Relaxed surfaces of K3VO4 (P213)

Miller indices refer to the conventional cell with roughly a = 8.3 Å. A slab's termination, or an adsorbate's site, needn't be the most stable one. Unless it was free, the lattice is the bulk crystal's, which may come from another functional.

A (110) slab (24 K, 32 O and 8 V atoms), relaxed in r2SCAN with the first 26 atoms held:
64
Lattice="8.2655 0 0 0 11.6892 0 0 0 26.8811" pbc="T T F"
K 6.493 2.922 11.563
V 8.151 0 11.817
K 2.163 8.767 11.843
K 3.852 0.397 11.979
K 1.97 3.058 11.979
V 0.115 5.682 11.979
O 7.401 7.068 11.979
K 5.905 9.183 11.979
O 6.496 0.209 12.24
O 1.769 6.105 12.188
K 4.414 5.845 12.377
O 0.865 0 13.203
O 7.933 4.619 13.256
O 3.801 9.992 13.625
O 4.998 2.922 13.679
K 0.281 8.767 14.505
O 2.363 2.713 14.641
O 5.902 8.506 14.693
K 7.985 2.525 14.902
K 1.772 5.428 14.902
O 3.268 7.544 14.902
V 4.247 8.929 14.902
K 6.103 11.553 14.902
K 6.295 5.845 15.038
V 4.018 2.922 15.064
K 2.361 0 15.318
O 2.987 3.671 8.083
O 5.483 8.855 8.303
O 5.744 2.865 8.635
O 2.536 8.517 8.633
K 0.363 2.95 8.675
K 5.78 0.044 9.111
K 1.922 11.225 9.115
V 4.1 2.987 9.164
K 5.915 5.609 9.152
K 7.958 8.308 9.272
V 4.111 8.72 9.308
K 2.4 5.852 9.431
O 3.553 1.444 9.665
O 4.025 10.14 10.272
O 8.222 4.9 10.434
O 4.376 7.403 10.383
O 4.13 4.051 10.535
O 0.326 1.282 10.751
O 0.067 10.211 10.934
O 4.2 4.4 15.947
O 4.459 1.641 16.13
O 8.263 10.561 16.346
O 4.09 9.711 16.447
O 0.244 7.208 16.498
O 8.157 4.471 16.609
O 7.686 1.479 17.216
K 6.533 8.76 17.45
V 8.244 5.892 17.573
K 3.825 6.304 17.609
K 1.782 9.003 17.729
V 8.233 11.625 17.717
K 1.647 2.878 17.77
K 6.055 3.386 17.766
O 1.611 0.058 18.246
O 6.669 6.095 18.248
K 4.496 11.662 18.206
O 1.351 5.757 18.578
O 7.119 10.94 18.798

A (111) slab (36 K, 48 O and 12 V atoms), relaxed in r2SCAN with the first 36 atoms held:
96
Lattice="11.6892 0 0 5.8446 10.1232 0 0 0 30.5248" pbc="T T F"
K 3.319 1.458 12.552
K 8.767 2.146 12.552
K 5.447 6.519 12.552
K 11.689 6.749 13.201
K 12.105 3.134 13.737
K 8.351 8.196 13.737
K 14.612 8.917 13.737
O 6.861 0.828 13.866
O 3.131 3.767 13.866
O 7.542 5.528 13.866
O 1.486 0.617 14.292
O 10.412 0.979 14.292
O 5.636 8.528 14.292
K 5.845 3.374 14.417
O 9.99 4.355 14.601
O 14.612 6.474 14.601
O 10.466 9.417 14.601
V 0 0 14.902
V 6.007 0.094 15.166
V 2.922 4.874 15.166
V 8.605 5.155 15.166
O 13.125 4.505 15.951
O 9.028 6.627 15.951
O 12.915 9.115 15.951
K 8.631 1.609 16.238
K 2.922 1.844 16.238
K 5.981 6.67 16.238
O 5.584 1.324 16.293
O 7.751 4.174 16.293
O 4.199 4.625 16.293
K 11.689 6.749 16.46
O 0 0 16.598
K 11.292 3.145 17.324
K 15.009 8.207 17.324
K 8.767 8.895 17.324
K 5.845 3.374 17.973
K 9.525 4.78 8.264
K 14.476 5.859 8.264
K 11.066 9.607 8.264
O 12.378 4.273 8.862
O 9.201 7.39 8.862
O 13.489 8.583 8.862
K 8.397 1.411 9.008
K 2.868 2.145 9.008
K 6.268 6.567 9.008
O 5.768 1.743 9.267
O 7.296 4.123 9.267
O 4.471 4.257 9.267
V 5.845 3.374 9.843
K 11.689 6.749 9.776
O 10.201 2.937 10.081
O 15.735 7.365 10.081
O 9.133 9.944 10.081
V 11.781 3.544 10.328
V 8.868 8.272 10.328
V 14.419 8.431 10.328
O 12.872 2.377 10.934
O 7.312 7.911 10.934
O 14.884 9.958 10.934
O 5.845 3.374 11.531
O 11.66 4.796 11.476
O 10.013 7.75 11.476
O 13.394 7.7 11.476
K 0 0 11.648
K 14.503 5.061 11.686
K 8.821 5.155 11.686
K 11.743 10.03 11.686
O 8.911 0.192 18.667
O 1.555 2.31 18.667
K 14.287 4.895 18.666
K 8.785 5.426 18.666
O 7.068 7.622 18.667
K 11.995 9.925 18.666
O 11.538 5.165 18.9
O 13.137 7.41 18.9
O 10.393 7.672 18.9
O 3.655 0.566 18.97
O 9.372 2.883 18.97
O 4.507 6.675 18.97
K 0 0 19.197
V 11.689 6.749 19.555
V 8.815 1.495 19.79
V 2.731 1.741 19.79
V 5.987 6.887 19.79
O 7.182 1.67 20.228
O 3.7 3.068 20.228
O 6.652 5.385 20.228
K 11.478 3.392 20.763
K 14.702 8.244 20.763
K 8.888 8.611 20.763
O 1.894 0.992 21.106
O 9.883 1.145 21.106
O 5.757 7.986 21.106
O 11.689 6.749 21.235
K 5.845 3.374 21.544
K 0 0 22.506

A (221) slab (48 K, 64 O and 16 V atoms), relaxed in r2SCAN with the first 55 atoms held:
128
Lattice="11.6892 0 0 5.8446 17.5338 0 0 0 28.7071" pbc="T T F"
K 17.137 17.269 12.1
O 6.861 4.357 12.158
V 8.605 8.875 12.232
V 2.922 8.605 12.308
O 5.845 14.045 12.258
O 10.412 4.618 12.527
K 8.767 2.364 12.588
O 1.486 4.27 12.625
O 9.028 10.505 12.586
K 5.845 0.132 12.662
K 2.506 1.671 12.784
K 5.981 10.624 12.85
K 11.689 10.76 13.043
O 11.48 2.141 13.227
O 13.125 8.463 13.164
O 4.621 3.081 13.283
K 8.767 13.06 13.29
V 11.689 3.842 13.38
O 4.199 8.672 13.46
K 15.009 12.399 13.478
V 6.007 4.004 13.609
O 7.751 8.237 13.583
O 7.542 16.672 13.634
O 8.767 0.249 14.084
O 14.821 14.978 14.113
K 8.631 5.754 14.228
K 2.922 5.981 14.164
K 12.105 14.334 14.162
O 5.584 5.495 14.358
O 7.07 3.157 14.664
O 9.99 15.744 14.66
K 5.845 14.75 14.751
K 11.292 7.528 14.855
O 6.861 12.15 14.913
O 11.689 4.304 15.013
V 8.605 16.668 14.987
V 14.612 16.398 15.063
O 3.183 0.764 15.341
K 8.767 10.157 15.343
O 10.412 12.411 15.282
K 5.845 7.925 15.417
O 13.175 12.062 15.38
K 14.195 9.463 15.539
K 11.825 0.883 15.605
K 5.845 1.019 15.798
O 13.125 16.255 15.919
K 2.922 3.319 16.046
O 11.48 9.934 15.982
O 4.621 10.874 16.038
V 11.689 11.635 16.135
K 9.164 2.658 16.233
O 15.889 16.465 16.215
O 7.751 16.03 16.338
O 13.386 6.931 16.389
V 6.007 11.797 16.365
O 7.909 0.599 8.082
K 14.564 15.621 8.217
K 9.445 14.566 8.479
O 9.032 17.231 8.452
K 6.34 16.427 8.743
O 2.725 2.544 9.171
O 12.435 14.214 9.188
K 11.676 16.952 9.178
V 8.699 1.096 9.5
V 2.942 0.923 9.648
O 10.172 0.227 9.668
O 8.942 2.795 9.665
O 7.249 14.15 9.826
K 5.1 9.432 9.895
K 14.505 12.212 9.921
O 16.129 14.408 9.857
K 11.684 2.555 10.165
K 6.087 2.714 10.212
K 8.328 11.468 10.2
O 5.625 11.922 10.441
O 1.55 0.451 10.533
O 10.199 13.225 10.635
V 5.792 13.638 10.609
O 4.274 0.864 10.732
K 8.827 5.358 10.71
O 7.646 0.612 10.783
V 11.762 13.914 10.759
O 7.445 8.908 10.926
K 3.41 4.417 11.035
O 3.212 7.198 11.335
O 14.697 10.035 11.368
O 11.572 15.434 11.505
K 12.114 6.618 11.556
K 8.796 15.75 11.576
O 12.832 12.987 11.726
K 14.441 15.699 11.668
O 9.915 7.858 11.86
K 5.868 6.989 12.215
O 9.152 7.702 16.272
O 8.866 5.069 17.001
K 8.607 13.228 17.041
K 6.166 4.784 17.106
O 5.567 13.279 17.126
O 4.316 6.644 17.172
O 7.074 10.921 17.349
K 11.282 15.347 17.37
O 0.95 2.444 17.512
K 11.706 4.979 17.455
K 14.66 12.467 17.467
V 8.863 6.685 17.62
O 11.724 12.194 17.735
O 4.611 2.577 17.812
V 2.751 7.012 17.753
O 7.359 2.138 17.935
K 5.789 15.778 18.107
K 2.9 0.534 18.164
O 7.315 6.961 18.258
O 14.436 8.634 18.295
K 11.657 8.885 18.317
K 14.316 17.359 18.353
K 5.532 8.831 18.506
O 5.6 0.103 18.659
O 10.879 0.674 18.72
V 5.865 1.818 18.736
O 10.119 6.818 18.806
V 11.887 2.04 19.027
O 2.181 5.91 18.956
O 11.001 3.418 19.572
K 8.444 3.859 19.62
K 3.327 3.639 19.913
O 1.479 1.665 20.064
O 5.898 2.538 20.247
K 11.755 5.683 20.482

A (100) slab (24 K, 32 O and 8 V atoms), relaxed in r2SCAN with the first 30 atoms held:
64
Lattice="8.2655 0 0 0 8.2655 0 0 0 31.8988" pbc="T T F"
O 0.332 0.037 12.114
K 1.772 5.905 12.111
O 4.998 3.268 13.018
K 3.852 0.281 13.602
O 4.169 5.902 13.551
O 2.363 3.801 13.846
V 8.151 8.151 13.768
O 6.496 0.332 13.92
V 4.018 4.247 13.998
K 7.985 3.852 14.164
O 0.037 6.496 14.215
O 0.865 0.865 14.748
O 4.465 4.096 15.652
K 5.905 6.493 15.655
K 2.163 6.103 15.853
K 6.103 1.97 16.046
K 2.361 2.361 16.244
O 3.801 8.229 16.246
O 7.401 4.998 17.151
O 8.229 2.363 17.684
K 0.281 7.985 17.735
V 4.247 0.115 17.901
O 1.769 4.465 17.979
V 0.115 4.018 18.13
O 5.902 7.933 18.052
O 4.096 1.769 18.348
K 4.414 4.414 18.297
O 3.268 7.401 18.881
K 6.493 1.772 19.788
O 7.933 4.169 19.785
K 2.225 2.601 7.942
K 6.187 2.21 8.126
O 3.046 0.047 8.233
O 6.776 4.664 9.13
K 4.166 5.591 9.194
O 1.379 4.941 9.336
O 0.14 2.417 9.36
O 5.632 8.139 9.423
K 0.645 7.743 9.489
V 4.016 0.437 9.588
O 4.049 2.165 9.69
V 8.227 4.084 9.818
O 3.312 7.988 10.975
K 6.447 1.783 11.505
O 8.1 4.152 11.522
K 1.992 2.176 11.728
K 6.219 6.19 11.855
K 2.047 2.057 20.044
K 6.273 6.309 20.171
O 0.165 0.019 20.377
K 1.818 5.916 20.394
O 4.954 3.855 20.924
V 0.038 8.217 22.081
O 4.217 6.297 22.209
V 4.25 4.57 22.31
K 7.62 3.61 22.41
O 2.634 4.006 22.476
O 8.126 6.55 22.539
O 6.887 0.808 22.563
K 4.099 1.458 22.705
O 1.49 0.532 22.769
O 5.219 4.18 23.665
K 2.078 6.343 23.772
K 6.04 6.734 23.957
